Relaxed structures from a DFT study of a stack of pseudomorphic In0.5Al0.5As on In0.5Ga0.5As(001)

They can include metastable forms and reference structures, such as a clean host or a free molecule. Learned potentials proposed many of the starting structures, and made any amorphous part.

A periodic cell (Al24As96Ga24In48), relaxed in r2SCAN:
192
Lattice="11.8138 0 0 0 11.8138 0 0 0 35.1779" pbc="T T T"
As 4.306 1.469 0.699
As 10.212 1.468 0.699
As 1.6 4.44 0.699
As 7.506 4.44 0.699
As 4.306 7.375 0.699
As 10.212 7.375 0.699
As 1.6 10.347 0.699
As 7.506 10.347 0.698
In -0.001 0 2.173
In 5.906 0.001 2.173
Ga 2.953 2.954 2.162
Ga 8.859 2.954 2.162
In -0.001 5.907 2.173
In 5.906 5.907 2.173
Ga 2.953 8.861 2.161
Ga 8.859 8.861 2.161
As 1.593 1.483 3.632
As 7.5 1.484 3.632
As 4.312 4.425 3.632
As 10.219 4.424 3.632
As 1.593 7.39 3.632
As 7.5 7.39 3.632
As 4.312 10.332 3.632
As 10.218 10.331 3.632
Ga 2.952 0.001 5.09
Ga 8.859 0.001 5.09
In 5.906 2.954 5.107
In 11.812 2.953 5.107
Ga 2.952 5.908 5.09
Ga 8.859 5.907 5.09
In -0.001 8.861 5.107
In 5.906 8.861 5.107
As 4.311 1.47 6.563
As 10.218 1.469 6.564
As 1.593 4.438 6.563
As 7.501 4.438 6.563
As 4.311 7.377 6.563
As 10.218 7.377 6.563
As 1.593 10.345 6.563
As 7.5 10.345 6.563
In 0 0.001 8.039
In 5.905 0 8.039
Ga 2.952 2.954 8.021
Ga 8.859 2.954 8.021
In 5.906 5.907 8.039
In 11.812 5.907 8.039
Ga 2.952 8.861 8.021
Ga 8.859 8.861 8.021
As 1.594 1.485 9.495
As 7.5 1.484 9.495
As 4.312 4.423 9.495
As 10.219 4.423 9.495
As 1.594 7.392 9.495
As 7.501 7.391 9.495
As 4.311 10.329 9.495
As 10.219 10.33 9.495
Ga 2.953 0 10.953
Ga 8.86 0 10.953
In 0 2.954 10.971
In 5.906 2.954 10.971
Ga 2.953 5.907 10.952
Ga 8.86 5.907 10.953
In 0 8.861 10.971
In 5.906 8.86 10.971
As 4.312 1.468 12.427
As 10.219 1.469 12.426
As 1.594 4.439 12.426
As 7.5 4.439 12.426
As 4.312 7.376 12.427
As 10.219 7.375 12.427
As 1.593 10.346 12.427
As 7.501 10.345 12.426
In -0.001 0 13.904
In 5.907 0 13.904
Ga 2.953 2.953 13.883
Ga 8.86 2.954 13.882
In 0 5.907 13.903
In 5.906 5.907 13.904
Ga 2.953 8.861 13.883
Ga 8.86 8.86 13.883
As 1.594 1.487 15.357
As 7.501 1.488 15.357
As 4.312 4.42 15.357
As 10.219 4.42 15.357
As 1.594 7.394 15.357
As 7.501 7.394 15.358
As 4.312 10.327 15.358
As 10.218 10.327 15.357
Ga 2.953 0 16.811
Ga 8.86 0 16.811
In 0 2.953 16.837
In 5.907 2.954 16.837
Ga 2.953 5.907 16.811
Ga 8.86 5.907 16.811
In 0 8.861 16.837
In 5.907 8.861 16.838
As 4.309 1.466 18.291
As 10.216 1.466 18.291
As 1.597 4.441 18.29
As 7.505 4.442 18.291
As 4.309 7.372 18.291
As 10.216 7.373 18.29
As 1.597 10.348 18.291
As 7.505 10.348 18.291
Al 2.953 2.954 19.741
Al 8.86 2.954 19.741
Al 2.953 8.861 19.741
Al 8.86 8.861 19.741
In 0 0.001 19.771
In 5.907 0 19.77
In 0 5.907 19.77
In 5.907 5.907 19.77
As 1.603 1.49 21.221
As 7.51 1.49 21.221
As 4.304 4.418 21.221
As 10.211 4.418 21.221
As 1.603 7.397 21.221
As 7.51 7.397 21.221
As 4.304 10.324 21.221
As 10.211 10.324 21.221
Al 2.954 0 22.674
Al 8.861 0 22.674
In 0 2.954 22.701
In 5.907 2.954 22.701
Al 2.954 5.908 22.674
Al 8.86 5.907 22.674
In 0 8.861 22.702
In 5.907 8.861 22.702
As 4.304 1.465 24.152
As 10.211 1.465 24.152
As 1.604 4.443 24.152
As 7.51 4.443 24.152
As 4.304 7.372 24.153
As 10.21 7.372 24.153
As 1.603 10.35 24.152
As 7.51 10.35 24.152
In 0 0.001 25.632
In 5.907 0 25.632
Al 2.954 2.954 25.606
Al 8.861 2.954 25.606
In 0 5.907 25.632
In 5.907 5.907 25.632
Al 2.953 8.861 25.606
Al 8.86 8.861 25.606
As 1.603 1.489 27.084
As 7.51 1.489 27.084
As 4.304 4.419 27.084
As 10.211 4.419 27.084
As 1.603 7.396 27.083
As 7.51 7.396 27.084
As 4.304 10.326 27.084
As 10.211 10.326 27.084
Al 2.953 0.001 28.538
Al 8.86 0.001 28.538
Al 2.953 5.907 28.537
Al 8.86 5.908 28.538
In 0 2.954 28.564
In 5.906 2.954 28.564
In 0 8.861 28.563
In 5.906 8.861 28.564
As 4.303 1.466 30.015
As 10.21 1.466 30.015
As 1.603 4.442 30.015
As 7.51 4.442 30.015
As 4.303 7.373 30.015
As 10.21 7.373 30.015
As 1.603 10.349 30.015
As 7.51 10.349 30.015
In 0 0 31.493
In 5.907 0 31.493
Al 2.953 2.954 31.47
Al 8.86 2.954 31.47
In 0 5.907 31.493
In 5.906 5.907 31.493
Al 2.953 8.861 31.471
Al 8.86 8.861 31.47
As 1.602 1.487 32.947
As 7.509 1.487 32.947
As 4.304 4.421 32.947
As 10.211 4.421 32.947
As 1.602 7.394 32.947
As 7.509 7.394 32.947
As 4.304 10.328 32.947
As 10.21 10.328 32.947
Al 2.953 0.001 34.403
Al 8.86 0.001 34.403
In -0.001 2.954 34.425
In 5.906 2.954 34.425
Al 2.953 5.907 34.403
Al 8.86 5.907 34.403
In -0.001 8.861 34.425
In 5.906 8.861 34.425

A periodic cell (Al24As96Ga24In48), relaxed in HSE06:
192
Lattice="11.8138 0 0 0 11.8138 0 0 0 35.1779" pbc="T T T"
As 4.309 1.468 0.692
As 10.216 1.468 0.692
As 1.596 4.44 0.691
As 7.503 4.44 0.691
As 4.309 7.374 0.691
As 10.216 7.374 0.691
As 1.596 10.347 0.691
As 7.503 10.347 0.691
In -0.001 0 2.166
In 5.906 0.001 2.166
Ga 2.953 2.954 2.155
Ga 8.859 2.954 2.155
In -0.001 5.907 2.166
In 5.906 5.907 2.166
Ga 2.953 8.861 2.155
Ga 8.859 8.861 2.155
As 1.588 1.483 3.627
As 7.496 1.483 3.627
As 4.316 4.425 3.627
As 10.223 4.425 3.627
As 1.589 7.39 3.627
As 7.495 7.39 3.627
As 4.316 10.332 3.627
As 10.223 10.331 3.627
Ga 2.952 0.001 5.086
Ga 8.859 0.001 5.086
In 5.906 2.954 5.102
In 11.812 2.953 5.103
Ga 2.952 5.908 5.086
Ga 8.859 5.907 5.086
In -0.001 8.861 5.102
In 5.906 8.861 5.102
As 4.316 1.47 6.56
As 10.223 1.47 6.561
As 1.589 4.438 6.561
As 7.497 4.438 6.561
As 4.316 7.377 6.561
As 10.223 7.377 6.561
As 1.589 10.344 6.56
As 7.496 10.345 6.561
In 0 0.001 8.037
In 5.905 0 8.036
Ga 2.952 2.954 8.02
Ga 8.859 2.954 8.021
In 5.906 5.907 8.036
In 11.812 5.907 8.036
Ga 2.952 8.861 8.02
Ga 8.859 8.861 8.021
As 1.59 1.484 9.495
As 7.496 1.484 9.495
As 4.316 4.423 9.495
As 10.223 4.423 9.495
As 1.589 7.391 9.495
As 7.496 7.391 9.495
As 4.316 10.33 9.495
As 10.223 10.33 9.495
Ga 2.953 0 10.955
Ga 8.86 0 10.954
In 0 2.954 10.971
In 5.906 2.954 10.971
Ga 2.953 5.907 10.954
Ga 8.86 5.907 10.955
In 0 8.861 10.971
In 5.906 8.86 10.971
As 4.317 1.469 12.43
As 10.223 1.47 12.429
As 1.59 4.438 12.429
As 7.496 4.438 12.429
As 4.316 7.376 12.43
As 10.224 7.376 12.43
As 1.589 10.345 12.43
As 7.496 10.345 12.429
In -0.001 0 13.906
In 5.907 0 13.906
Ga 2.953 2.953 13.888
Ga 8.86 2.954 13.887
In 0 5.907 13.906
In 5.906 5.907 13.906
Ga 2.953 8.861 13.888
Ga 8.86 8.86 13.888
As 1.589 1.486 15.363
As 7.497 1.486 15.363
As 4.317 4.421 15.363
As 10.224 4.421 15.363
As 1.59 7.393 15.363
As 7.496 7.393 15.363
As 4.317 10.328 15.363
As 10.223 10.328 15.363
Ga 2.953 0 16.819
Ga 8.86 0 16.819
In 0 2.953 16.842
In 5.907 2.954 16.843
Ga 2.953 5.907 16.818
Ga 8.86 5.907 16.818
In 0 8.861 16.842
In 5.907 8.861 16.843
As 4.313 1.468 18.299
As 10.22 1.468 18.299
As 1.594 4.439 18.298
As 7.501 4.439 18.299
As 4.312 7.375 18.299
As 10.22 7.375 18.298
As 1.593 10.346 18.299
As 7.501 10.346 18.299
Al 2.953 2.954 19.749
Al 8.86 2.954 19.749
Al 2.953 8.861 19.749
Al 8.86 8.861 19.749
In 0 0.001 19.776
In 5.907 0 19.776
In 0 5.907 19.776
In 5.907 5.907 19.776
As 1.6 1.489 21.226
As 7.507 1.489 21.226
As 4.307 4.419 21.226
As 10.214 4.419 21.226
As 1.6 7.396 21.226
As 7.507 7.396 21.226
As 4.307 10.325 21.226
As 10.214 10.325 21.226
Al 2.954 0 22.679
Al 8.861 0 22.679
In 0 2.954 22.704
In 5.907 2.954 22.704
Al 2.954 5.908 22.679
Al 8.86 5.907 22.679
In 0 8.861 22.704
In 5.907 8.861 22.704
As 4.307 1.466 24.155
As 10.214 1.466 24.155
As 1.6 4.442 24.155
As 7.507 4.442 24.155
As 4.307 7.373 24.155
As 10.214 7.373 24.155
As 1.6 10.349 24.155
As 7.507 10.349 24.155
In 0 0.001 25.633
In 5.907 0 25.633
Al 2.954 2.954 25.608
Al 8.861 2.954 25.608
In 0 5.907 25.632
In 5.907 5.907 25.633
Al 2.953 8.861 25.608
Al 8.86 8.861 25.608
As 1.6 1.488 27.084
As 7.507 1.488 27.084
As 4.307 4.42 27.084
As 10.214 4.419 27.084
As 1.6 7.395 27.084
As 7.507 7.395 27.084
As 4.307 10.326 27.084
As 10.214 10.327 27.084
Al 2.953 0.001 28.537
Al 8.86 0.001 28.537
Al 2.953 5.907 28.537
Al 8.86 5.908 28.537
In 0 2.954 28.561
In 5.906 2.954 28.561
In 0 8.861 28.561
In 5.906 8.861 28.561
As 4.306 1.466 30.013
As 10.213 1.467 30.013
As 1.6 4.441 30.012
As 7.507 4.441 30.012
As 4.306 7.373 30.013
As 10.213 7.373 30.013
As 1.6 10.348 30.013
As 7.507 10.348 30.012
In 0 0 31.489
In 5.907 0 31.489
Al 2.953 2.954 31.467
Al 8.86 2.954 31.467
In 0 5.907 31.489
In 5.906 5.907 31.489
Al 2.953 8.861 31.467
Al 8.86 8.861 31.467
As 1.599 1.487 32.942
As 7.506 1.487 32.942
As 4.306 4.421 32.942
As 10.213 4.421 32.942
As 1.599 7.394 32.942
As 7.506 7.394 32.942
As 4.306 10.328 32.942
As 10.213 10.328 32.942
Al 2.953 0.001 34.397
Al 8.86 0.001 34.397
In -0.001 2.954 34.417
In 5.906 2.954 34.417
Al 2.953 5.907 34.397
Al 8.86 5.907 34.397
In -0.001 8.861 34.417
In 5.906 8.861 34.417
